Relaxed structures from a DFT study of an O vacancy holding one H in amorphous In-Ga-Zn oxide (In:Ga:Zn = 1:1:2)

They can include metastable forms and reference structures, such as a clean host or a free molecule. Learned potentials proposed many of the starting structures, and made any amorphous part.

A periodic cell (Ga18HIn18O89Zn36, charge +1), relaxed in HSE06:
162
Lattice="12.8108 0 0 0 12.8108 0 0 0 12.8108" pbc="T T T"
Ga 1.437 0.128 0.112
O 10.731 0.211 0.138
Ga 9.105 12.118 0.244
Zn 0.205 4.321 0.325
O 6.833 5.089 0.279
O 11.886 5.888 0.396
Ga 3.096 3.188 0.54
O 3.889 9.084 0.53
O 8.774 10.296 0.539
O 2.422 1.549 0.676
O 2.05 4.671 0.724
Zn 7.778 6.824 0.802
Zn 1.925 8.577 0.755
In 4.328 11.311 0.756
O 5.014 0.517 0.977
O 12.172 2.691 1.109
Ga 6.767 0.668 1.165
H 9.222 6.164 1.237
Ga 11.477 9.836 1.409
O 4.491 5.98 1.495
Zn 7.245 9.847 1.479
O 7.151 2.528 1.628
In 5.713 4.091 1.625
O 0.552 12.487 1.645
Ga 10.629 3.518 1.706
Zn 4.837 7.991 1.887
O 10.779 8.26 2.028
O 0.5 9.522 2.044
O 8.204 12.664 1.995
In 11.518 0.529 2.128
Ga 2.704 5.757 2.064
O 6.869 7.964 2.099
O 4.097 3.1 2.174
Zn 11.321 6.404 2.208
O 5.874 10.843 2.174
Zn 3.544 0.938 2.27
O 2.043 7.426 2.284
O 9.99 1.966 2.367
O 10.829 11.261 2.39
O 3.271 11.72 2.535
O 10.45 4.823 2.934
In 1.351 11.186 3.055
Zn 9.144 11.461 3.302
In 8.302 1.814 3.37
Ga 0.689 8.227 3.509
O 2.423 4.861 3.63
Zn 4.708 10.82 3.633
O 12.721 6.487 3.784
Zn 10.116 8.532 3.781
O 4.816 8.711 3.818
O 2.959 1.528 4.096
Zn 3.518 3.369 4.061
O 8.575 9.733 4.138
O 11.934 0.689 4.15
In 6.899 8.119 4.249
O 6.279 1.171 4.394
O 1.958 9.322 4.428
O 8.93 0.226 4.632
Zn 9.422 4.989 4.587
Ga 0.884 5.085 4.553
O 0.202 3.401 4.715
O 12.003 8.78 4.677
In 0.949 1.322 4.802
O 9.614 6.926 4.78
O 8.321 3.365 4.903
O 1.381 12.061 4.885
Ga 3.457 8.408 5.037
Zn 4.353 0.719 5.213
O 4.378 11.603 5.344
Zn 6.488 2.969 5.439
O 4.822 3.777 5.423
O 6.478 6.461 5.471
O 3.138 6.732 5.512
Zn 10.729 0.198 5.552
Ga 7.389 0.315 5.632
Zn 4.741 5.705 5.837
In 11.5 6.744 5.763
O 10.427 11.024 5.837
Ga 8.633 10.255 6.006
O 6.949 9.112 6.112
Ga 11.757 9.811 6.2
In 2.362 10.934 6.245
O 0.512 5.638 6.333
O 10.564 4.909 6.538
Zn 5.535 10.496 6.501
O 7.398 11.576 6.497
In 12.196 3.37 6.621
O 3.752 9.39 6.647
O 0.85 1.694 6.816
O 10.605 1.768 6.844
O 7.181 1.65 6.905
Zn 8.919 2.711 6.861
O 4.149 1.338 7.082
Zn 6.939 7.421 7.127
O 0.431 10.39 7.077
Zn 2.162 6.309 7.18
O 11.179 8.27 7.17
Zn 4.199 3.266 7.437
O 3.781 5.091 7.591
O 8.987 9.898 7.814
Zn 2.291 1.163 7.931
Zn 9.508 5.411 8.133
O 5.463 11.337 8.292
O 2.289 11.923 8.26
In 5.801 0.798 8.382
O 8.394 3.837 8.407
O 8.547 7.086 8.376
Ga 9.882 8.443 8.461
Zn 3.986 8.696 8.479
O 5.635 7.604 8.598
Ga 0.497 11.365 8.623
Zn 11.369 1.426 8.651
O 12.265 3.264 8.669
O 2.469 7.509 8.657
In 7.48 10.862 8.828
O 5.449 2.85 9.013
Zn 4.508 6.003 9.091
O 11.981 12.502 9.083
O 2.544 2.223 9.531
Zn 3.885 11.6 9.468
O 7.41 12.802 9.518
Ga 6.914 3.779 9.567
In 12.335 4.845 9.921
O 6.241 5.398 10.134
O 10.614 8.621 10.099
Zn 9.567 3.408 10.231
O 10.275 5.201 10.153
O 0.209 6.686 10.183
In 7.182 7.376 10.168
O 3.764 9.726 10.219
O 0.373 10.453 10.222
O 4.706 0.4 10.252
O 7.608 9.418 10.259
O 10.413 1.717 10.403
Ga 1.98 7.098 10.389
Zn 0.974 2.111 10.467
Zn 8.812 0.679 10.622
Zn 4.177 2.307 10.556
O 3.407 6.027 10.753
O 7.784 2.878 10.906
Zn 12.388 8.627 10.899
O 9.565 11.605 11.076
Zn 2.04 10.216 11.162
In 11.655 11.832 11.153
Zn 6.199 12.423 11.206
O 0.008 3.483 11.377
In 9.329 9.464 11.515
O 0.282 0.6 11.567
O 1.5 8.386 11.697
Ga 4.864 9.194 11.665
O 8.632 7.336 11.811
O 5.753 7.621 11.771
In 4.996 5.649 11.988
Zn 11.484 1.984 12.148
O 5.7 10.772 12.059
O 4.462 3.516 12.154
In 10.09 5.874 12.221
O 7.637 0.353 12.338
O 11.509 9.921 12.37
O 2.547 11.572 12.399
Zn 7.95 3.387 12.74
O 9.818 3.817 12.808
